Relaxed point defects in La2Sc2O5 (Imma)

Each is one defect in a periodic cell, named by the atoms that it adds and removes. Nearby atoms may have rearranged, and its site needn't be the most stable one. Unless it was free, the lattice is the bulk crystal's, which may come from another functional.

One interstitial O atom (La16O41Sc16), relaxed in r2SCAN with the lattice free:
73
Lattice="-2.8433 8.1061 2.8623 -0.0072 -0.0234 -11.3916 -8.6207 -8.1464 -8.5649" pbc="T T T"
La -8.413 -6.216 -16.981
O -9.841 -4.513 -15.917
O -8.488 -2.085 -14.66
O -8.128 -6.155 -14.355
Sc -8.571 -4.14 -14.313
La -5.862 -2.1 -14.336
Sc -8.565 -0.033 -14.287
O -8.762 1.976 -13.843
O -4.614 -0.385 -13.17
O -10.355 -0.32 -13.195
O -4.37 -4.05 -12.895
O -7.303 -3.898 -12.708
O -7.461 -0.13 -12.491
O -5.492 2.013 -11.569
La -3.034 -2.088 -11.495
Sc -5.724 4.059 -11.494
La -8.543 -6.09 -11.412
Sc -5.778 -4.1 -11.393
Sc -11.438 -0.067 -11.396
Sc -5.686 -0.04 -11.369
La -8.539 1.903 -11.391
La -2.795 2.032 -11.394
La -8.468 -2.072 -11.343
O -5.851 -2.08 -11.037
O -3.858 -0.097 -10.388
O -9.657 -0.231 -10.339
O -4.408 4.412 -9.938
O -1.033 0.17 -9.601
O -6.805 0.267 -9.632
O -8.897 -6.126 -8.958
O -8.214 -2.124 -8.837
Sc -8.626 -4.122 -8.592
La -5.817 -2.098 -8.577
Sc -2.859 0.014 -8.587
La -5.674 2.108 -8.622
O -3.275 2.057 -8.614
Sc -2.853 4.076 -8.579
O -2.53 -2.064 -8.467
Sc -8.595 -0.103 -8.549
O -8.791 1.968 -8.389
O -2.513 6.06 -8.063
O -10.367 -0.314 -7.489
O -4.584 -0.337 -7.445
O -4.502 -4.074 -7.324
O -7.402 -4.168 -6.92
O -1.73 0.272 -6.819
O -7.567 -0.269 -6.733
O -5.911 2.001 -6.206
La -2.961 -1.894 -5.791
La -8.425 1.962 -5.792
La -2.852 2.116 -5.793
Sc -5.723 -4.118 -5.674
La -8.657 -2.179 -5.716
Sc -11.432 -0.051 -5.718
Sc -5.743 -0.014 -5.741
Sc -5.733 4.011 -5.713
La -2.945 6.132 -5.706
O -5.681 -2.066 -5.378
O -3.943 0.295 -4.656
O -9.685 0.376 -4.615
O -1.562 3.857 -4.433
O -4.391 3.543 -4.245
O -1.049 0.244 -3.932
O -6.774 0.264 -3.932
O -2.809 -2.025 -3.38
Sc -2.837 -0.018 -2.883
Sc -2.913 4.022 -2.872
O -3.267 6.035 -2.869
La -5.513 1.919 -2.758
O -2.913 1.978 -2.389
O -1.693 -0.456 -1.158
La -3.034 6.093 -0.048
O -1.65 4.255 1.148
